Relaxed point defects in CaZn2Sb2 (P-3m1)

Each is one defect in a periodic cell, named by the atoms that it adds and removes. Nearby atoms may have rearranged, and its site needn't be the most stable one. Unless it was free, the lattice is the bulk crystal's, which may come from another functional.

Sb in place of one Zn atom (Ca10Sb21Zn19, charge +1), relaxed in r2SCAN:
50
Lattice="6.6615 -3.846 7.4599 8.8819 0 -7.4599 4.441 7.692 7.4599" pbc="T T T"
Zn 11.102 -1.403 -2.716
Sb 8.831 2.553 -2.618
Sb 13.319 -2.629 -1.884
Sb 6.38 1.219 -1.93
Sb 11.298 1.163 -1.898
Ca 8.843 -0.01 0.011
Ca 11.112 3.856 -0.018
Ca 4.359 -0.078 0.089
Ca 13.421 -0.07 0.062
Sb 15.633 -1.322 1.913
Sb 11.104 -1.238 1.937
Sb 4.507 2.555 1.905
Sb 8.908 2.567 1.902
Sb 13.353 2.578 1.872
Sb 11.121 6.388 1.905
Sb 6.686 -1.286 1.965
Zn 13.294 -2.59 2.651
Zn 2.359 1.213 2.727
Zn 6.715 1.278 2.734
Zn 11.144 1.336 2.714
Zn 15.591 1.346 2.651
Zn 8.908 5.13 2.716
Zn 8.9 -2.565 2.758
Zn 13.326 5.117 2.76
Zn 13.23 2.626 4.613
Zn 17.841 2.583 4.623
Zn 10.937 -1.194 4.673
Zn 4.499 2.578 4.654
Zn 8.838 2.574 4.728
Zn 6.631 6.419 4.735
Zn 11.069 6.379 4.662
Zn 6.604 -1.289 4.762
Sb 6.643 1.286 5.536
Sb 11.082 1.329 5.506
Sb 15.508 1.552 5.499
Sb 4.422 5.108 5.512
Sb 8.863 5.142 5.499
Sb 13.275 5.153 5.535
Sb 8.832 -2.552 5.554
Ca 8.938 0.014 7.431
Ca 6.689 3.843 7.42
Ca 13.308 0.053 7.468
Ca 11.112 3.879 7.456
Ca 4.461 7.62 7.459
Ca 15.51 3.929 7.557
Sb 8.941 2.563 9.346
Sb 13.344 2.567 9.413
Sb 6.682 6.337 9.438
Zn 11.139 1.271 10.188
Zn 8.935 5.103 10.224

Ca in place of one Sb atom (Ca11Sb19Zn20, charge +1), loosely relaxed in r2SCAN:
50
Lattice="6.6615 -3.846 7.4599 8.8819 0 -7.4599 4.441 7.692 7.4599" pbc="T T T"
Zn 11.165 -1.269 -2.798
Zn 8.91 3.051 -2.759
Sb 10.934 1.401 -2.319
Sb 6.796 1.45 -2.01
Sb 13.472 -2.442 -1.814
Ca 13.106 0.334 -0.322
Ca 4.547 0.011 -0.05
Ca 8.946 0.007 -0.061
Ca 11.126 3.819 -0.032
Sb 6.762 -1.285 1.906
Sb 11.295 -1.111 1.912
Sb 4.524 2.513 1.868
Sb 8.961 2.524 1.928
Sb 13.423 2.545 1.95
Sb 11.222 6.457 1.899
Zn 1.957 1.348 2.072
Ca 14.45 -2.06 2.324
Zn 9.02 -2.475 2.612
Zn 8.998 5.076 2.644
Zn 15.563 0.865 2.743
Zn 6.713 1.276 2.743
Zn 13.496 5.114 2.716
Zn 11.195 1.436 2.88
Zn 11.843 -3.35 3.355
Zn 4.426 2.501 4.577
Zn 6.728 -1.195 4.69
Zn 8.894 2.59 4.698
Zn 13.312 2.565 4.718
Zn 6.698 6.382 4.74
Zn 17.795 2.652 4.775
Zn 11.233 6.459 4.778
Zn 11.146 -1.155 4.875
Sb 8.963 -2.521 5.429
Sb 6.694 1.329 5.544
Sb 4.472 5.054 5.462
Sb 13.374 5.134 5.515
Sb 8.984 5.169 5.474
Sb 11.071 1.341 5.634
Sb 15.557 1.543 5.746
Ca 4.74 7.486 7.293
Ca 13.389 0.087 7.525
Ca 6.771 3.832 7.478
Ca 15.631 4.035 7.493
Ca 8.804 -0.068 7.569
Ca 11.132 3.845 7.551
Sb 13.453 2.604 9.438
Sb 6.872 6.311 9.411
Sb 8.917 2.45 9.498
Zn 11.192 1.231 10.101
Zn 9.051 5.009 10.263

Ca in place of one Sb atom (Ca11Sb19Zn20, charge +3), relaxed in r2SCAN:
50
Lattice="6.6615 -3.846 7.4599 8.8819 0 -7.4599 4.441 7.692 7.4599" pbc="T T T"
Zn 11.066 -1.435 -2.783
Sb 6.756 1.349 -2.203
Sb 13.336 -2.575 -2.008
Sb 11.103 1.221 -1.816
Zn 8.819 2.515 -1.151
Ca 4.455 0.044 -0.192
Ca 8.805 -0.282 0.033
Ca 13.383 -0.072 0.044
Ca 15.512 -3.751 0.072
Ca 11.176 4.103 0.083
Sb 8.797 2.554 1.693
Sb 6.53 -1.423 1.813
Sb 13.251 2.64 1.809
Sb 11.144 -1.338 1.908
Sb 4.226 2.565 1.902
Sb 11.019 6.585 1.95
Zn 13.739 -2.257 2.443
Zn 6.539 1.191 2.503
Zn 11.023 1.246 2.45
Zn 8.842 -2.543 2.633
Zn 8.845 5.115 2.617
Zn 13.231 5.253 2.608
Zn 15.441 1.997 2.935
Zn 3.02 0.629 3.143
Ca 16.456 -0.906 3.275
Zn 6.628 -1.31 4.555
Zn 11.069 -1.328 4.646
Zn 13.234 2.573 4.614
Zn 6.632 6.429 4.62
Zn 8.806 2.607 4.693
Zn 11.073 6.422 4.689
Zn 17.794 2.546 4.798
Zn 4.383 2.655 4.877
Sb 6.595 1.274 5.315
Sb 11.045 1.292 5.265
Sb 8.812 -2.574 5.446
Sb 8.831 5.142 5.399
Sb 13.278 5.083 5.405
Sb 15.489 1.262 5.493
Sb 4.472 5.194 5.614
Ca 8.926 0.034 7.076
Ca 11.048 3.787 7.308
Ca 13.026 0.072 7.429
Ca 6.735 3.719 7.371
Ca 15.499 3.877 7.401
Sb 8.917 2.272 9.344
Sb 13.261 2.561 9.326
Sb 6.718 6.267 9.265
Zn 8.844 4.86 10.13
Zn 11.195 1.227 10.362

Ca in place of one Sb atom (Ca11Sb19Zn20, charge -1), relaxed in r2SCAN:
50
Lattice="6.6615 -3.846 7.4599 8.8819 0 -7.4599 4.441 7.692 7.4599" pbc="T T T"
Zn 11.173 -1.237 -2.814
Zn 8.983 2.978 -2.655
Sb 11.024 1.377 -2.173
Sb 13.439 -2.477 -1.897
Sb 6.863 1.457 -1.868
Ca 13.175 0.222 -0.273
Ca 4.512 0.082 -0.114
Ca 8.979 0.039 0.007
Ca 11.206 3.802 0.076
Sb 6.644 -1.256 1.871
Sb 11.24 -1.079 1.948
Sb 4.413 2.538 1.903
Sb 13.602 2.39 1.96
Sb 8.896 2.592 1.98
Sb 11.387 6.349 1.998
Zn 1.675 1.587 2.059
Zn 8.94 -2.377 2.524
Ca 14.121 -2.171 2.565
Zn 9.015 5.159 2.587
Zn 15.714 0.58 2.75
Zn 6.629 1.292 2.743
Zn 11.2 1.49 2.694
Zn 13.618 4.97 2.66
Zn 11.353 -3.743 3.549
Zn 4.432 2.521 4.628
Zn 6.695 -1.185 4.658
Zn 11.289 -1.197 4.732
Zn 13.443 2.545 4.706
Zn 8.936 2.631 4.733
Zn 17.766 2.623 4.709
Zn 6.701 6.406 4.756
Zn 11.385 6.533 4.757
Sb 8.975 -2.472 5.347
Sb 4.457 5.093 5.441
Sb 9.036 5.233 5.435
Sb 6.699 1.358 5.539
Sb 11.156 1.352 5.517
Sb 13.489 5.109 5.547
Sb 15.621 1.517 5.821
Ca 4.667 7.571 7.273
Ca 8.943 0.006 7.386
Ca 6.766 3.924 7.427
Ca 13.367 0.113 7.549
Ca 11.171 3.86 7.469
Ca 15.724 3.985 7.659
Sb 8.86 2.429 9.427
Sb 6.833 6.451 9.39
Sb 13.414 2.657 9.465
Zn 11.158 1.265 10.057
Zn 8.936 5.015 10.153

Ca in place of one Sb atom (Ca11Sb19Zn20, charge +2, atomic moments summing to 0.5 μB), relaxed in r2SCAN:
50
Lattice="6.6615 -3.846 7.4599 8.8819 0 -7.4599 4.441 7.692 7.4599" pbc="T T T"
Zn 11.093 -1.334 -2.815
Sb 6.76 1.31 -2.202
Sb 10.925 1.321 -2.233
Sb 13.349 -2.651 -2.043
Zn 8.839 2.535 -1.186
Ca 13.13 -0.023 -0.302
Ca 8.953 -0.304 -0.096
Ca 4.513 -0.05 -0.138
Ca 11.307 3.837 0.076
Sb 8.815 2.5 1.722
Sb 6.729 -1.374 1.82
Sb 11.282 -1.327 1.933
Sb 13.446 2.327 1.895
Sb 4.313 2.444 1.935
Sb 11.16 6.376 1.93
Zn 1.754 1.306 2.427
Zn 13.707 -2.592 2.541
Zn 11.042 1.266 2.534
Zn 13.386 5.031 2.473
Zn 8.913 5.041 2.62
Zn 8.97 -2.608 2.675
Zn 6.597 1.191 2.651
Ca 15.52 0.01 3.067
Zn 15.577 3.505 3.485
Zn 6.666 -1.349 4.608
Zn 11.072 -1.345 4.712
Zn 13.286 2.355 4.675
Zn 4.383 2.515 4.691
Zn 8.748 2.532 4.694
Zn 6.674 6.345 4.683
Zn 11.15 6.328 4.687
Zn 17.801 2.39 4.761
Sb 10.982 1.248 5.355
Sb 13.359 4.959 5.363
Sb 8.889 5.064 5.425
Sb 8.865 -2.628 5.456
Sb 6.599 1.197 5.454
Sb 4.505 5.053 5.541
Sb 15.526 1.326 5.782
Ca 8.928 -0.104 7.297
Ca 6.746 3.734 7.439
Ca 11.1 3.738 7.418
Ca 4.471 7.622 7.419
Ca 13.038 0.046 7.476
Ca 15.581 3.881 7.519
Sb 6.766 6.339 9.341
Sb 8.908 2.294 9.422
Sb 13.367 2.513 9.383
Zn 9.021 4.943 10.073
Zn 11.211 1.171 10.216

Zn in place of one Sb atom (Ca10Sb19Zn21, charge +3), relaxed in r2SCAN:
50
Lattice="6.6615 -3.846 7.4599 8.8819 0 -7.4599 4.441 7.692 7.4599" pbc="T T T"
Zn 11.138 -1.316 -2.679
Zn 8.767 2.372 -2.729
Sb 11.061 1.299 -1.961
Sb 13.36 -2.583 -1.887
Sb 6.604 1.199 -1.875
Ca 13.325 0.012 -0.023
Ca 11.051 3.91 -0.025
Ca 4.377 -0.036 0.07
Ca 8.911 -0.037 0.053
Sb 13.265 2.571 1.85
Sb 6.688 -1.309 1.921
Sb 8.857 2.581 1.944
Sb 11.215 -1.328 1.96
Sb 4.416 2.589 1.975
Sb 11.083 6.461 1.951
Zn 15.556 -1.1 2.217
Zn 15.563 1.43 2.428
Zn 6.648 1.24 2.74
Zn 11.059 1.252 2.677
Zn 13.258 5.114 2.742
Zn 8.904 -2.582 2.755
Zn 2.37 1.159 2.849
Zn 8.856 5.127 2.809
Zn 13.458 -2.558 2.856
Zn 6.673 -1.283 4.697
Zn 11.086 -1.299 4.74
Zn 17.798 2.541 4.694
Zn 8.86 2.559 4.736
Zn 13.305 2.554 4.658
Zn 11.09 6.35 4.719
Zn 4.457 2.585 4.772
Zn 6.688 6.417 4.759
Sb 15.539 1.164 5.214
Sb 6.643 1.26 5.538
Sb 11.102 1.274 5.476
Sb 13.339 5.105 5.488
Sb 8.865 -2.549 5.556
Sb 4.456 5.135 5.552
Sb 8.884 5.115 5.557
Ca 13.336 0.025 7.42
Ca 8.924 0.067 7.432
Ca 6.674 3.841 7.436
Ca 11.162 3.843 7.406
Ca 15.522 3.799 7.421
Ca 4.456 7.636 7.468
Sb 8.976 2.604 9.366
Sb 13.33 2.553 9.416
Sb 6.647 6.374 9.454
Zn 11.12 1.288 10.259
Zn 8.919 5.124 10.267

Zn in place of one Sb atom (Ca10Sb19Zn21, charge -1, atomic moments summing to 0.9 μB), relaxed in r2SCAN:
50
Lattice="6.6615 -3.846 7.4599 8.8819 0 -7.4599 4.441 7.692 7.4599" pbc="T T T"
Ca 8.924 0.032 -7.384
Zn 8.766 2.644 -3.136
Zn 11.085 -1.226 -2.706
Sb 10.976 1.356 -2.047
Sb 13.306 -2.553 -1.9
Sb 6.672 1.312 -1.932
Ca 4.459 -0.008 0.014
Ca 8.924 0.029 0.006
Ca 13.342 0.003 0.045
Ca 6.678 3.834 0.025
Ca 11.106 3.838 0.027
Zn 15.593 -1.318 1.8
Sb 6.718 -1.302 1.948
Sb 11.167 -1.299 1.965
Sb 4.497 2.524 1.974
Sb 8.919 2.565 1.989
Sb 13.348 2.552 1.987
Sb 11.136 6.443 1.976
Zn 2.077 1.314 2.351
Zn 13.554 -2.449 2.638
Zn 15.52 0.992 2.574
Zn 8.936 -2.576 2.741
Zn 11.136 1.276 2.747
Zn 13.358 5.127 2.729
Zn 6.71 1.262 2.767
Zn 8.938 5.122 2.786
Zn 11.066 6.449 4.742
Zn 6.642 -1.288 4.762
Zn 11.103 -1.302 4.752
Zn 8.86 2.547 4.787
Zn 4.368 2.554 4.754
Zn 13.318 2.565 4.78
Zn 17.688 2.554 4.765
Zn 6.641 6.394 4.784
Sb 8.872 -2.565 5.527
Sb 13.288 5.148 5.538
Sb 6.623 1.283 5.556
Sb 11.071 1.268 5.561
Sb 15.503 1.251 5.554
Sb 4.414 5.145 5.558
Sb 8.871 5.121 5.571
Ca 15.533 3.835 7.447
Ca 8.843 -0.055 7.539
Ca 6.656 3.824 7.508
Ca 11.111 3.817 7.497
Sb 13.368 2.539 9.439
Sb 6.748 6.341 9.437
Sb 8.896 2.49 9.453
Zn 11.134 1.242 10.21
Zn 8.96 5.056 10.238

Zn in place of one Sb atom (Ca10Sb19Zn21, charge -3), relaxed in r2SCAN:
50
Lattice="6.6615 -3.846 7.4599 8.8819 0 -7.4599 4.441 7.692 7.4599" pbc="T T T"
Zn 8.867 2.559 -3.299
Zn 11.085 -1.2 -2.685
Sb 13.281 -2.58 -1.924
Sb 6.708 1.318 -1.88
Sb 11.019 1.325 -1.878
Ca 4.472 0.035 0.009
Ca 8.897 0 0.049
Ca 6.681 3.812 0.04
Ca 15.552 -3.753 0.102
Ca 13.385 -0.039 0.07
Ca 11.104 3.83 0.071
Zn 15.555 -1.293 1.645
Sb 6.669 -1.303 1.987
Sb 11.131 -1.314 1.972
Sb 4.472 2.55 1.977
Sb 8.921 2.543 1.993
Sb 13.385 2.546 2.023
Sb 11.127 6.414 2.006
Zn 13.612 -2.41 2.465
Zn 15.6 0.944 2.498
Zn 1.973 1.435 2.481
Zn 8.918 -2.557 2.738
Zn 6.693 1.283 2.745
Zn 11.155 1.265 2.738
Zn 13.372 5.129 2.705
Zn 8.956 5.102 2.778
Zn 11.146 -1.354 4.749
Zn 4.324 2.534 4.748
Zn 17.652 2.529 4.736
Zn 6.617 -1.289 4.822
Zn 13.358 2.533 4.812
Zn 8.87 2.55 4.78
Zn 6.605 6.387 4.778
Zn 11.072 6.49 4.774
Sb 8.868 -2.577 5.519
Sb 6.618 1.311 5.512
Sb 13.295 5.138 5.546
Sb 15.522 1.209 5.583
Sb 11.078 1.252 5.556
Sb 4.395 5.137 5.565
Sb 8.856 5.131 5.578
Ca 15.556 3.811 7.441
Ca 8.794 -0.063 7.533
Ca 6.652 3.849 7.53
Ca 11.117 3.822 7.49
Sb 8.924 2.526 9.424
Sb 13.387 2.544 9.433
Sb 6.724 6.41 9.446
Zn 11.155 1.268 10.199
Zn 8.903 5.072 10.221

One Ca vacancy (Ca18Sb38Zn38, charge -2), relaxed in r2SCAN:
94
Lattice="11.1024 -3.846 -7.4599 -2.2205 11.538 -7.4599 13.3229 0 7.4599" pbc="T T T"
Zn 8.904 5.176 -12.233
Zn 6.605 6.378 -10.303
Zn 11.106 6.376 -10.272
Zn 8.851 2.569 -10.19
Zn 15.518 6.379 -10.206
Sb 11.078 1.265 -9.399
Sb 8.853 5.137 -9.407
Sb 6.659 8.948 -9.412
Sb 2.21 8.954 -9.394
Sb 13.314 5.107 -9.346
Ca 8.89 -0.026 -7.457
Ca 13.314 -0.014 -7.458
Ca 6.686 3.848 -7.465
Ca 11.094 3.848 -7.475
Ca 15.544 3.832 -7.452
Ca 4.459 7.704 -7.467
Ca 8.885 7.714 -7.464
Ca 13.323 7.711 -7.458
Ca 17.778 7.692 -7.456
Sb 11.122 -1.302 -5.581
Sb 4.468 2.591 -5.565
Sb 11.124 6.421 -5.567
Sb 20.049 6.453 -5.598
Sb -0.012 10.292 -5.573
Sb 15.564 -1.258 -5.528
Sb 8.922 2.562 -5.522
Sb 13.327 2.572 -5.521
Sb 17.792 2.602 -5.517
Sb 2.24 6.449 -5.525
Sb 6.686 6.431 -5.523
Sb 15.573 6.417 -5.521
Sb 4.446 10.271 -5.517
Sb 8.91 10.282 -5.509
Zn 8.922 -2.555 -4.784
Zn 13.316 -2.561 -4.778
Zn 11.13 1.216 -4.696
Zn 6.671 1.319 -4.723
Zn 15.565 1.314 -4.724
Zn 20.005 1.293 -4.718
Zn 4.454 5.144 -4.723
Zn 8.914 5.136 -4.723
Zn 13.332 5.146 -4.718
Zn 17.861 5.199 -4.713
Zn 2.167 9.033 -4.706
Zn 6.697 9.006 -4.711
Zn 15.54 8.989 -4.716
Zn 11.114 8.966 -4.633
Zn 11.093 -1.271 -2.824
Zn 20.038 -1.34 -2.75
Zn 11.074 6.477 -2.76
Zn 6.666 -1.298 -2.737
Zn 15.508 -1.312 -2.745
Zn 4.345 2.492 -2.746
Zn 8.874 2.547 -2.741
Zn 17.752 2.548 -2.735
Zn 13.292 2.556 -2.736
Zn 2.202 6.399 -2.738
Zn 6.64 6.378 -2.734
Zn 15.533 6.372 -2.737
Zn 13.282 10.248 -2.67
Zn 8.889 10.253 -2.676
Sb 13.296 -2.589 -1.947
Sb 17.759 -2.578 -1.937
Sb 22.217 -2.6 -1.882
Sb 2.157 1.24 -1.86
Sb 19.966 1.243 -1.931
Sb 6.633 1.275 -1.938
Sb 11.082 1.273 -1.889
Sb 15.521 1.262 -1.933
Sb 4.413 5.089 -1.94
Sb 8.878 5.12 -1.937
Sb 13.283 5.13 -1.937
Sb 17.736 5.101 -1.893
Sb 6.642 8.948 -1.927
Sb 11.083 8.994 -1.874
Ca 4.429 0 0
Ca 8.882 -0.02 0.002
Ca 13.321 -0.023 0.008
Ca 17.747 -0.012 0.01
Ca 11.112 3.845 0.018
Ca 15.519 3.844 0.008
Ca 6.661 3.859 -0.005
Ca 8.891 7.706 0.002
Ca 13.317 7.717 0.001
Sb 19.994 -1.262 1.938
Sb 8.892 2.585 1.89
Sb 13.352 2.555 1.949
Sb 11.128 6.427 1.941
Sb 15.548 -1.256 1.956
Zn 13.354 5.122 2.731
Zn 6.69 1.313 2.754
Zn 11.098 1.316 2.816
Zn 15.6 1.313 2.845
Zn 13.301 2.516 4.774
